Relaxed structures: F-43m ZnS(100) on I4/mmm Sr2TiO4(001)

2 cells of ZnS(100) on 2 of Sr2TiO4(001), with [001] along [1-10]; the film is strained by +2.2% and +2.2% in the plane and −2.7% along its normal. The learned potential PET-MAD placed the film on the substrate, for up to three pairs of terminations. DFT then relaxed up to 6 Å on each side of the interface, with the rest of the substrate held and the rest of the film rigid, and the same atoms of each slab alone.

The strained slab of F-43m ZnS(100) alone (14 S and 14 Zn atoms), relaxed in r2SCAN+rVV10:
28
Lattice="3.8813 3.8813 0 -3.8813 3.8813 0 0 0 30.24" pbc="T T F"
Zn -0.001 7.002 7.059
S -1.765 3.122 7.23
S 1.762 3.122 7.232
Zn -1.939 5.062 8.579
Zn 1.941 5.063 8.578
S 0 1.167 9.903
S 0.002 5.077 9.905
Zn 0.005 3.121 11.196
Zn 0.004 7.004 11.218
S -1.936 3.12 12.51
S 1.945 3.12 12.51
Zn -1.936 5.06 13.817
Zn 1.945 5.06 13.817
S 0.004 1.179 15.123
S 0.004 5.06 15.123
Zn 0.005 3.12 16.429
Zn 0.005 7.001 16.429
S -1.936 3.12 17.735
S 1.945 3.12 17.735
Zn -1.935 5.06 19.02
Zn 1.947 5.061 19.042
S 0.02 1.18 20.344
S -0.009 5.061 20.344
Zn 0.004 3.12 21.663
Zn 0.005 7.001 21.664
S -1.936 2.944 23.013
S 1.944 3.296 23.012
Zn -1.94 5.062 23.181

The interface (24 O, 14 S, 12 Sr, 6 Ti and 14 Zn atoms), relaxed in r2SCAN+rVV10:
70
Lattice="3.8813 3.8813 0 -3.8813 3.8813 0 0 0 51.2" pbc="T T F"
O -0.007 3.88 6.791
O 3.875 3.88 6.791
Sr -1.936 1.946 6.957
Sr 1.946 1.946 6.957
Ti 0.002 0.004 8.731
O -0.003 1.942 8.743
O -1.944 3.883 8.745
Ti 0.002 3.885 8.731
O 1.937 3.882 8.745
O -0.003 5.823 8.743
Sr -1.939 1.944 10.589
Sr 1.942 1.944 10.589
O -0.005 3.882 10.744
O 3.876 3.882 10.744
O -1.941 1.941 13.057
O 1.941 1.941 13.057
Sr 0 0 13.216
Sr 0 3.881 13.216
Ti -1.941 1.941 15.047
O 0 1.941 15.047
Ti 1.941 1.941 15.047
O -1.941 3.881 15.047
O 1.941 3.881 15.047
O 0 5.822 15.047
Sr 0 0 16.878
Sr 0 3.881 16.878
O -1.941 1.941 17.036
O 1.941 1.941 17.036
O -0.001 0.049 19.346
O 0 3.823 19.346
Sr -1.924 1.939 19.497
Sr 1.924 1.939 19.497
O -1.941 3.875 21.343
O 1.94 3.881 21.344
O -0.004 5.818 21.259
Ti 0.001 7.755 21.35
O 0.002 1.937 21.42
Ti 0.001 3.885 21.351
Sr -1.908 5.821 23.141
Sr 1.91 5.821 23.141
O -0.001 3.998 23.297
O 0 7.629 23.293
S -0.002 1.861 25.673
Zn -0.005 0.361 27.248
Zn -0.005 3.371 27.241
S -1.945 3.806 28.477
S 1.936 3.807 28.476
Zn -1.924 5.747 29.796
Zn 1.914 5.747 29.797
S -0.005 1.865 31.094
S -0.005 5.746 31.112
Zn -0.004 3.805 32.406
Zn -0.004 7.687 32.406
S -1.945 3.805 33.713
S 1.936 3.806 33.713
Zn -1.945 5.746 35.019
Zn 1.936 5.746 35.019
S -0.004 1.865 36.325
S -0.004 5.746 36.325
Zn -0.004 3.805 37.631
Zn -0.004 7.687 37.631
S -1.945 3.807 38.92
S 1.936 3.805 38.951
Zn -1.945 5.718 40.242
Zn 1.935 5.775 40.237
S -0.008 1.868 41.558
S -0.002 5.748 41.559
Zn 0.467 3.809 42.775
Zn 3.4 3.811 42.769
S 1.936 3.8 44.368

The strained slab of F-43m ZnS(100) alone (14 S and 14 Zn atoms), relaxed in r2SCAN+rVV10:
28
Lattice="3.8813 3.8813 0 -3.8813 3.8813 0 0 0 32" pbc="T T F"
S -0.016 1.856 6.634
Zn -0.012 0.397 8.239
Zn -0.012 3.316 8.238
S -1.953 3.797 9.459
S 1.928 3.797 9.459
Zn -1.924 5.738 10.778
Zn 1.902 5.737 10.777
S -0.011 1.855 12.071
S -0.011 5.737 12.095
Zn -0.008 3.796 13.386
Zn -0.008 7.677 13.386
S -1.949 3.796 14.692
S 1.932 3.796 14.692
Zn -1.949 5.736 15.998
Zn 1.932 5.736 15.998
S -0.008 1.855 17.305
S -0.008 5.736 17.305
Zn -0.008 3.796 18.611
Zn -0.008 7.677 18.611
S -1.949 3.797 19.899
S 1.932 3.795 19.93
Zn -1.949 5.708 21.222
Zn 1.932 5.765 21.216
S -0.012 1.858 22.537
S -0.006 5.738 22.538
Zn 3.396 3.801 23.749
Zn 0.463 3.799 23.755
S 1.933 3.79 25.347
